Relaxed structures: I4/mmm Pt2Si(112) on F-43m SiGe(110)

1 cell of Pt2Si(112) on 1 of SiGe(110), with [11-1] along [1-10]; the film is strained by −0.7% and −4.1% in the plane and +2.7% along its normal. The learned potential PET-MAD placed the film on the substrate, for up to three pairs of terminations. DFT then relaxed up to 6 Å on each side of the interface, with the rest of the substrate held and the rest of the film rigid, and the same atoms of each slab alone.

The interface (12 Ge, 2 H, 12 Pt and 18 Si atoms), relaxed in r2SCAN+rVV10:
44
Lattice="3.9106 0 0 0 5.5305 0 0 0 50.4" pbc="T T F"
H 1.962 3.64 7.632
H 0.014 0.519 7.662
Si 0.007 1.399 8.869
Ge 1.963 2.748 8.885
Ge 0.007 0.002 10.805
Si 1.961 4.153 10.804
Si 0.003 1.384 12.757
Ge 1.959 2.767 12.759
Ge 0 0 14.713
Si 1.955 4.148 14.713
Si 0 1.383 16.668
Ge 1.955 2.765 16.668
Ge 0 0 18.624
Si 1.955 4.148 18.624
Si 0 1.383 20.579
Ge 1.955 2.765 20.579
Ge 0 0 22.534
Si 1.955 4.148 22.534
Si 0 1.383 24.49
Ge 1.955 2.765 24.49
Si 1.944 4.154 26.442
Ge 3.9 5.529 26.448
Si 3.888 1.403 28.394
Ge 1.934 2.759 28.377
Ge 3.876 5.454 30.256
Si 1.923 4.053 30.383
Pt 1.983 0.147 32.326
Si 0.028 1.59 32.381
Pt 1.985 2.908 32.407
Pt 0.061 0.189 34.437
Si 2.011 4.325 34.428
Pt 0.051 2.925 34.505
Pt 2.033 0.145 36.52
Si 0.074 1.535 36.528
Pt 2.026 2.941 36.534
Pt 0.09 0.181 38.584
Pt 0.09 2.912 38.584
Si 2.043 4.312 38.599
Pt 2.074 0.154 40.627
Pt 2.075 2.94 40.629
Si 0.117 1.548 40.722
Pt 0.132 0.157 42.681
Pt 0.132 2.937 42.683
Si 2.087 4.314 42.765

The strained slab of I4/mmm Pt2Si(112) alone (12 Pt and 6 Si atoms), relaxed in r2SCAN+rVV10:
18
Lattice="3.9106 0 0 0 5.5305 0 0 0 24" pbc="T T F"
Si 0.046 1.559 6.78
Pt 2.002 0.204 6.912
Pt 2.001 2.914 6.913
Pt 0.048 0.187 8.926
Pt 0.048 2.932 8.926
Si 2.003 4.325 8.878
Pt 2.005 0.16 10.971
Si 0.05 1.559 10.954
Pt 2.005 2.958 10.972
Pt 0.053 0.194 13.024
Pt 0.054 2.925 13.024
Si 2.007 4.324 13.04
Pt 2.038 0.167 15.067
Pt 2.039 2.953 15.069
Si 0.08 1.561 15.162
Pt 0.096 0.17 17.121
Pt 0.095 2.95 17.123
Si 2.051 4.327 17.205
